Relaxed crystal structures

Fe6ZnGa2 (Fmmm), relaxed in r2SCAN:
{"group": "Fmmm", "cell": {"a": 4.29, "b": 12.829, "c": 8.083}, "sites": [["Fe", "8i", 0, 0, 0.3254], ["Fe", "16m", 0, 0.3334, 0.3262], ["Ga", "8h", 0, 0.3349, 0], ["Zn", "4a", 0, 0, 0]]}

Mn6Ga2Ge (C2/m), relaxed in r2SCAN:
{"group": "C2/m", "cell": {"a": 13.826, "b": 3.886, "c": 11.158, "beta": 122.56}, "sites": [["Mn", "2a", 0, 0, 0], ["Mn", "4i", 0.3276, 0, 0.2281], ["Mn", "4i", 0.8308, 0, 0.0534], ["Mn", "4i", 0.4985, 0, 0.1704], ["Mn", "4i", 0.1644, 0, 0.2825], ["Mn", "4i", 0.8315, 0, 0.3943], ["Mn", "2d", 0, 0.5, 0.5], ["Ga", "4i", -0.0101, 0, 0.3257], ["Ga", "4i", 0.6632, 0, 0.4443], ["Ge", "4i", 0.6664, 0, 0.1116]]}

Mn6Ga2Ge (C2/m), relaxed in r2SCAN:
{"group": "C2/m", "cell": {"a": 23.508, "b": 3.879, "c": 2.848, "beta": 90.53}, "sites": [["Mn", "4i", 0.1113, 0, 0.8916], ["Mn", "4i", 0.2222, 0, 0.7859], ["Mn", "4i", 0.4448, 0, 0.5466], ["Ga", "4i", 0.3338, 0, 0.6589], ["Ge", "2a", 0, 0, 0]]}
